Relaxed structures: Zn0.25Cd0.75Se/Hg0.1875Cd0.125Mg0.6875Se on InP(001)

Each layer is strained to the substrate's lattice, and an alloy is one quasirandom cell.

Bulk Hg0.1875Cd0.125Mg0.6875Se, strained in its (001) plane (2 Cd, 3 Hg, 11 Mg and 16 Se atoms), relaxed in r2SCAN+rVV10:
32
Lattice="8.3226 0 0 0 8.3226 0 0 0 12.3018" pbc="T T T"
Mg 4.162 4.164 0.8
Mg 8.321 4.164 0.799
Hg 4.168 8.305 0.757
Hg 8.321 8.304 0.764
Se 2.081 4.162 2.291
Se 6.242 4.164 2.296
Se 2.085 0 2.422
Se 6.241 8.32 2.434
Mg 2.08 2.122 3.849
Mg 6.242 2.122 3.849
Mg 2.08 6.202 3.849
Mg 6.243 6.201 3.849
Se 8.322 2.144 5.345
Se 4.162 2.166 5.342
Se 4.165 6.15 5.333
Se 8.32 6.176 5.337
Mg 4.163 4.162 6.946
Mg 8.306 4.163 6.914
Hg 4.182 8.316 6.884
Cd 8.313 8.318 6.877
Se 2.067 4.22 8.395
Se 6.243 4.183 8.438
Se 6.267 0.011 8.55
Se 2.067 8.271 8.504
Cd 2.079 2.113 9.992
Mg 6.242 2.134 9.969
Mg 2.081 6.206 10.004
Mg 6.243 6.227 10
Se 4.217 2.154 11.528
Se 8.265 2.153 11.533
Se 0.001 6.157 11.493
Se 4.162 6.156 11.49

A superlattice of the two layers (19 Cd, 5 Hg, 17 Mg, 48 Se and 7 Zn atoms), relaxed in r2SCAN:
96
Lattice="8.3226 0 0 0 8.3226 0 0 0 36.9032" pbc="T T T"
Cd 0.06 4.168 0.746
Cd 4.107 8.322 0.745
Zn 0.068 0.006 0.763
Cd 4.087 4.163 0.758
Se 6.353 8.309 2.138
Se 6.235 4.178 2.249
Se 1.985 0 2.351
Se 2.072 4.165 2.461
Cd 6.246 2.048 3.766
Zn 2.055 2.058 3.771
Zn 2.056 6.268 3.78
Cd 6.25 6.278 3.82
Se 0.102 2.078 5.243
Se 4.043 2.068 5.217
Se 0.122 6.243 5.289
Se 4.028 6.25 5.26
Cd 0.061 0.021 6.878
Cd 4.092 0.018 6.871
Cd 0.053 4.138 6.883
Cd 4.086 4.137 6.874
Se 6.239 -0.001 8.397
Se 6.238 4.163 8.426
Se 2.076 0.108 8.565
Se 2.062 4.036 8.593
Cd 6.27 2.064 10.043
Cd 2.064 6.247 10.03
Cd 6.284 6.26 10.039
Zn 2.056 2.052 10.057
Se 4.045 2.069 11.48
Se 0.12 1.964 11.584
Se 4.163 6.242 11.593
Se 0.025 6.357 11.695
Zn 0.076 0.026 13.137
Cd 0.073 4.13 13.11
Cd 4.066 4.122 13.131
Cd 4.089 0.028 13.157
Se 6.358 0.034 14.511
Se 6.236 4.139 14.595
Se 1.97 0.004 14.759
Se 2.065 4.155 14.847
Cd 6.259 6.275 16.121
Zn 2.05 2.056 16.172
Cd 6.258 2.058 16.186
Zn 2.051 6.264 16.169
Se 4.042 2.117 17.619
Se 0.094 6.184 17.647
Se 4.057 6.201 17.596
Se 0.109 2.133 17.67
Mg 0.039 4.164 19.225
Mg 4.115 4.165 19.175
Hg 0.039 8.309 19.235
Hg 4.119 8.31 19.211
Se 2.09 4.164 20.747
Se 6.227 4.16 20.65
Se 6.232 0.003 20.839
Se 2.087 0 20.935
Mg 6.241 6.189 22.237
Mg 2.078 2.135 22.315
Mg 6.241 2.136 22.25
Mg 2.077 6.191 22.315
Se 4.18 2.173 23.773
Se 8.302 2.154 23.78
Se 4.185 6.145 23.758
Se 8.295 6.169 23.767
Hg 4.185 8.314 25.313
Cd 8.304 8.318 25.314
Mg 4.18 4.166 25.375
Mg 8.302 4.168 25.361
Se 2.078 4.235 26.823
Se 6.243 4.162 26.884
Se 2.068 8.282 26.945
Se 6.261 8.319 27.001
Cd 2.087 2.134 28.439
Mg 6.236 2.116 28.426
Mg 2.09 6.215 28.449
Mg 6.239 6.204 28.439
Se -0.001 6.142 29.925
Se 4.169 6.134 29.947
Se 4.222 2.185 29.996
Se 8.263 2.175 29.976
Hg 4.186 8.307 31.49
Hg 8.307 8.305 31.478
Mg 4.182 4.176 31.612
Mg 8.312 4.175 31.566
Se 2.079 0 33.119
Se 2.062 4.165 33.068
Se 6.273 4.17 33.123
Se 6.253 8.316 33.178
Mg 2.06 2.09 34.578
Mg 6.283 2.09 34.64
Mg 2.058 6.236 34.579
Mg 6.284 6.235 34.653
Se 4.144 2.091 36.037
Se 4.14 6.232 36.036
Se 0.041 1.976 36.16
Se 0.045 6.356 36.161
